Relaxed structures: HfCoBi

In HfCoBi, every Co atom was replaced by Rh or Ir. Each began in the structure of HfCoBi, and the atoms and the lattice relaxed within its symmetry.

HfCoBi (F-43m), relaxed in r2SCAN (our DFT code):
{"group": "F-43m", "cell": {"a": 6.151}, "sites": [["Bi", "4b", 0, 0, 0.5], ["Co", "4c", 0.25, 0.25, 0.25], ["Hf", "4a", 0, 0, 0]]}

HfCoBi (F-43m), relaxed in LDA (GPAW):
{"group": "F-43m", "cell": {"a": 6.054}, "sites": [["Bi", "4b", 0, 0, 0.5], ["Co", "4c", 0.25, 0.25, 0.25], ["Hf", "4a", 0, 0, 0]]}

HfCoBi (F-43m), relaxed in r2SCAN+rVV10 (our DFT code):
{"group": "F-43m", "cell": {"a": 6.127}, "sites": [["Bi", "4b", 0, 0, 0.5], ["Co", "4c", 0.25, 0.25, 0.25], ["Hf", "4a", 0, 0, 0]]}

HfRhBi (F-43m), relaxed in PBEsol (our DFT code):
{"group": "F-43m", "cell": {"a": 6.342}, "sites": [["Bi", "4b", 0, 0, 0.5], ["Hf", "4a", 0, 0, 0], ["Rh", "4c", 0.25, 0.25, 0.25]]}

HfRhBi (F-43m), relaxed in LDA (GPAW):
{"group": "F-43m", "cell": {"a": 6.292}, "sites": [["Bi", "4b", 0, 0, 0.5], ["Hf", "4a", 0, 0, 0], ["Rh", "4c", 0.25, 0.25, 0.25]]}

HfRhBi (F-43m), relaxed in r2SCAN+rVV10 (our DFT code):
{"group": "F-43m", "cell": {"a": 6.356}, "sites": [["Bi", "4b", 0, 0, 0.5], ["Hf", "4a", 0, 0, 0], ["Rh", "4c", 0.25, 0.25, 0.25]]}

HfIrBi (F-43m), relaxed in PBEsol (our DFT code):
{"group": "F-43m", "cell": {"a": 6.385}, "sites": [["Bi", "4b", 0, 0, 0.5], ["Hf", "4a", 0, 0, 0], ["Ir", "4c", 0.25, 0.25, 0.25]]}

HfIrBi (F-43m), relaxed in LDA (GPAW):
{"group": "F-43m", "cell": {"a": 6.329}, "sites": [["Bi", "4b", 0, 0, 0.5], ["Hf", "4a", 0, 0, 0], ["Ir", "4c", 0.25, 0.25, 0.25]]}

HfIrBi (F-43m), relaxed in r2SCAN+rVV10 (our DFT code):
{"group": "F-43m", "cell": {"a": 6.395}, "sites": [["Bi", "4b", 0, 0, 0.5], ["Hf", "4a", 0, 0, 0], ["Ir", "4c", 0.25, 0.25, 0.25]]}

HfIrBi (F-43m), held on the lattice of HfCoBi, relaxed in r2SCAN (our DFT code):
{"group": "F-43m", "cell": {"a": 6.151}, "sites": [["Bi", "4b", 0, 0, 0.5], ["Hf", "4a", 0, 0, 0], ["Ir", "4c", 0.25, 0.25, 0.25]]}

HfIrBi (F-43m), held on the lattice of HfCoBi, relaxed in PBEsol (our DFT code):
{"group": "F-43m", "cell": {"a": 6.116}, "sites": [["Bi", "4b", 0, 0, 0.5], ["Hf", "4a", 0, 0, 0], ["Ir", "4c", 0.25, 0.25, 0.25]]}

HfIrBi (F-43m), held on the lattice of HfCoBi, relaxed in LDA (GPAW):
{"group": "F-43m", "cell": {"a": 6.054}, "sites": [["Bi", "4b", 0, 0, 0.5], ["Hf", "4a", 0, 0, 0], ["Ir", "4c", 0.25, 0.25, 0.25]]}

HfIrBi (F-43m), held on the lattice of HfCoBi, relaxed in r2SCAN+rVV10 (our DFT code):
{"group": "F-43m", "cell": {"a": 6.127}, "sites": [["Bi", "4b", 0, 0, 0.5], ["Hf", "4a", 0, 0, 0], ["Ir", "4c", 0.25, 0.25, 0.25]]}
